Relaxed structures: P-3m1 CaMg2N2(0001) on I41/amd YPO4(100)

4 cells of CaMg2N2(0001) on 1 of YPO4(100), with [1-100] along [001]; the film is strained by −1.3% and −2.6% in the plane and +1.5% along its normal. The learned potential PET-MAD placed the film on the substrate, for up to three pairs of terminations. DFT then relaxed up to 6 Å on each side of the interface, with the rest of the substrate held and the rest of the film rigid, and the same atoms of each slab alone.

The interface (12 Ca, 24 Mg, 24 N, 48 O, 12 P and 12 Y atoms), relaxed in r2SCAN+rVV10:
132
Lattice="6.0219 0 0 0 6.8611 0 0 0 51.2" pbc="T T F"
O 5.505 0 6.567
O 5.03 3.429 6.567
P 4.497 0 7.689
O 3.492 1.186 7.678
O 1.023 2.244 7.678
P 0.017 3.431 7.688
O 1.021 4.618 7.674
O 3.493 5.674 7.676
Y 1.41 0 7.809
Y 3.103 3.431 7.811
O 5.149 3.432 8.977
O 5.389 6.86 8.977
O 2.481 3.433 9.994
O 2.033 6.859 9.995
P 3.001 0 11.195
Y 6.004 0.001 11.191
O 3.956 1.206 11.196
O 0.559 2.226 11.197
P 1.514 3.431 11.196
Y 4.534 3.432 11.19
O 0.558 4.636 11.199
O 3.958 5.656 11.198
O 2.054 0 12.405
O 2.462 3.431 12.405
O 5.473 0 13.429
O 5.065 3.431 13.429
Y 1.505 0 14.632
P 4.516 0 14.632
O 3.56 1.204 14.632
O 0.956 2.227 14.632
P 0 3.431 14.632
Y 3.011 3.431 14.632
O 0.956 4.634 14.632
O 3.56 5.658 14.632
O 5.473 0 15.836
O 5.065 3.431 15.836
O 2.054 0 16.859
O 2.462 3.431 16.859
Y 0 0 18.063
P 3.011 0 18.063
O 3.967 1.204 18.063
O 0.549 2.227 18.063
P 1.505 3.431 18.063
Y 4.516 3.431 18.063
O 0.549 4.634 18.063
O 3.967 5.658 18.063
O 2.054 0 19.266
O 2.462 3.431 19.266
O 5.473 0 20.29
O 5.065 3.431 20.29
Y 1.503 0 21.505
P 4.539 0 21.521
O 3.57 1.207 21.515
O 0.975 2.228 21.474
P 0.022 3.43 21.473
Y 3.017 3.43 21.481
O 0.975 4.632 21.474
O 3.571 5.654 21.514
O 5.508 0 22.706
O 5.106 3.43 22.703
O 2.403 3.429 23.744
O 2.052 6.859 23.71
O 4.05 1.217 24.797
Y 4.568 3.428 24.841
O 4.051 5.64 24.796
P 3.097 6.859 24.823
P 1.588 3.428 25.041
O 0.606 2.241 25.192
O 0.606 4.616 25.193
Y 0.036 6.859 25.211
O 2.657 3.429 26.137
O 2.27 6.859 26.112
N 5.52 6.859 27.425
Mg 0.557 1.76 27.84
Mg 0.557 5.096 27.84
Mg 3.353 6.858 27.815
Mg 3.356 3.428 28.021
N 5.451 3.428 28.525
N 2.457 1.696 28.827
N 2.456 5.16 28.827
Ca 4.41 1.782 30.233
Ca 1.405 3.428 30.215
Ca 4.41 5.073 30.233
Ca 1.583 6.858 30.265
N 0.452 1.711 31.868
N 3.495 3.428 31.867
N 0.452 5.144 31.868
N 3.484 6.858 31.851
Mg 2.458 1.723 32.424
Mg 2.458 5.132 32.424
Mg 5.475 6.858 32.421
Mg 5.481 3.427 32.451
Mg 0.47 1.712 34.156
Mg 3.481 3.427 34.156
Mg 0.47 5.143 34.156
Mg 3.481 6.858 34.156
N 2.466 1.712 34.726
N 5.477 3.427 34.726
N 2.466 5.143 34.726
N 5.477 6.858 34.726
Ca 4.479 1.712 36.36
Ca 1.468 3.427 36.36
Ca 4.479 5.142 36.36
Ca 1.468 6.858 36.36
N 0.472 1.712 37.994
N 3.483 3.427 37.994
N 0.472 5.142 37.994
N 3.483 6.858 37.994
Mg 2.469 1.712 38.563
Mg 5.48 3.427 38.563
Mg 2.469 5.142 38.563
Mg 5.48 6.858 38.563
Mg 0.476 1.711 40.284
Mg 3.487 3.426 40.284
Mg 0.476 5.142 40.284
Mg 3.487 6.857 40.284
N 2.474 1.711 40.838
N 5.485 3.426 40.838
N 2.474 5.141 40.838
N 5.485 6.856 40.838
Ca 4.501 1.714 42.483
Ca 1.49 3.429 42.483
Ca 4.501 5.144 42.483
Ca 1.49 6.859 42.483
N 0.493 1.708 44.093
N 3.504 3.423 44.093
N 0.493 5.139 44.093
N 3.504 6.854 44.093
Mg 2.493 1.708 44.705
Mg 5.504 3.424 44.705
Mg 2.493 5.139 44.705
Mg 5.504 6.854 44.705

The strained slab of P-3m1 CaMg2N2(0001) alone (12 Ca, 24 Mg and 24 N atoms), relaxed in r2SCAN+rVV10:
60
Lattice="6.0219 0 0 0 6.8611 0 0 0 30.24" pbc="T T F"
Mg 0.485 1.711 6.774
Mg 3.496 3.426 6.774
Mg 0.485 5.141 6.774
Mg 3.496 6.857 6.774
N 2.487 1.711 7.395
N 5.498 3.426 7.395
N 2.487 5.141 7.395
N 5.498 6.857 7.395
Ca 4.504 1.711 8.994
Ca 1.493 3.426 8.994
Ca 4.504 5.141 8.994
Ca 1.493 6.857 8.994
N 0.503 1.711 10.62
N 3.514 3.426 10.62
N 0.503 5.141 10.62
N 3.514 6.856 10.62
Mg 2.501 1.711 11.191
Mg 5.512 3.426 11.191
Mg 2.501 5.141 11.191
Mg 5.512 6.857 11.191
Mg 0.507 1.711 12.916
Mg 3.518 3.426 12.916
Mg 0.507 5.141 12.916
Mg 3.518 6.857 12.916
N 2.503 1.711 13.486
N 5.514 3.426 13.486
N 2.503 5.141 13.486
N 5.514 6.857 13.486
Ca 4.516 1.711 15.12
Ca 1.505 3.426 15.12
Ca 4.516 5.141 15.12
Ca 1.505 6.856 15.12
N 0.509 1.711 16.754
N 3.52 3.426 16.754
N 0.509 5.141 16.754
N 3.52 6.856 16.754
Mg 2.506 1.711 17.323
Mg 5.517 3.426 17.323
Mg 2.506 5.141 17.323
Mg 5.517 6.856 17.323
Mg 0.513 1.71 19.045
Mg 3.524 3.425 19.045
Mg 0.513 5.141 19.045
Mg 3.524 6.856 19.045
N 2.511 1.71 19.598
N 5.522 3.425 19.598
N 2.511 5.14 19.598
N 5.522 6.855 19.598
Ca 4.538 1.712 21.243
Ca 1.527 3.428 21.243
Ca 4.538 5.143 21.243
Ca 1.527 6.858 21.243
N 0.53 1.707 22.853
N 3.541 3.422 22.853
N 0.53 5.137 22.853
N 3.541 6.853 22.853
Mg 2.53 1.707 23.465
Mg 5.54 3.422 23.465
Mg 2.53 5.138 23.465
Mg 5.54 6.853 23.465
